Relaxed surfaces of NiTe (P4/nmm)

Miller indices refer to the conventional cell with roughly a = 3.8 Å, c = 6.2 Å. A slab's termination, or an adsorbate's site, needn't be the most stable one. Unless it was free, the lattice is the bulk crystal's, which may come from another functional.

A (001) slab (4 Ni and 4 Te atoms), relaxed in RPBE:
8
Lattice="3.6562 0 0 0 3.6562 0 0 0 23.6252" pbc="T T F"
Te 0.914 0.914 5.318
Ni 2.742 0.914 7.106
Ni 0.914 2.742 7.106
Te 2.742 2.742 8.894
Te 0.914 0.914 14.732
Ni 2.742 0.914 16.519
Ni 0.914 2.742 16.519
Te 2.742 2.742 18.307

A (001) slab with H added as an adsorbate (1 H, 8 Ni and 8 Te atoms), relaxed in RPBE with the first 10 atoms held:
17
Lattice="3.6562 3.6562 0 -3.6562 3.6562 0 0 0 23.6252" pbc="T T F"
Te 0.914 0.914 4.068
Te 0.914 4.57 4.068
Ni -0.914 0.914 5.856
Ni -2.742 2.742 5.856
Ni 0.914 2.742 5.856
Ni -0.914 4.57 5.856
Te -0.914 2.742 7.644
Te 2.742 2.742 7.644
Te 0.914 0.914 13.482
Te 0.914 4.57 13.482
Ni -0.862 0.953 15.343
Ni -0.966 4.61 15.343
Ni 0.914 6.382 15.259
Ni 0.914 2.786 15.383
H 0.914 1.294 15.902
Te -0.999 2.795 17.132
Te -0.829 6.451 17.132

A (001) slab with H added as an adsorbate (1 H, 8 Ni and 8 Te atoms), relaxed in RPBE with the first 10 atoms held:
17
Lattice="3.6562 3.6562 0 -3.6562 3.6562 0 0 0 23.6252" pbc="T T F"
Te 0.914 0.914 4.068
Te 0.914 4.57 4.068
Ni -0.914 0.914 5.856
Ni -2.742 2.742 5.856
Ni 0.914 2.742 5.856
Ni -0.914 4.57 5.856
Te -0.914 2.742 7.644
Te 2.742 2.742 7.644
Te 0.914 0.914 13.482
Te 0.914 4.57 13.482
Ni -2.742 2.742 15.16
Ni 0.914 2.742 15.321
Ni -0.914 4.571 15.297
Ni 2.742 4.57 15.297
H 0.915 2.742 16.909
Te -1.111 2.742 17.089
Te -0.716 6.398 17.09

A (001) slab with H added as an adsorbate (1 H, 8 Ni and 8 Te atoms), relaxed in RPBE with the first 10 atoms held:
17
Lattice="3.6562 3.6562 0 -3.6562 3.6562 0 0 0 23.6252" pbc="T T F"
Te 0.914 0.914 4.068
Te 0.914 4.57 4.068
Ni -0.914 0.914 5.856
Ni -2.742 2.742 5.856
Ni 0.914 2.742 5.856
Ni -0.914 4.57 5.856
Te -0.914 2.742 7.644
Te 2.742 2.742 7.644
Te 0.914 0.914 13.482
Te 0.914 4.57 13.482
Ni 0.89 2.739 15.251
Ni -0.918 4.546 15.251
Ni 2.738 4.548 15.375
Ni 0.892 6.395 15.375
H 0.486 0.486 16.034
Te 2.602 2.602 17.117
Te -0.878 2.778 17.114
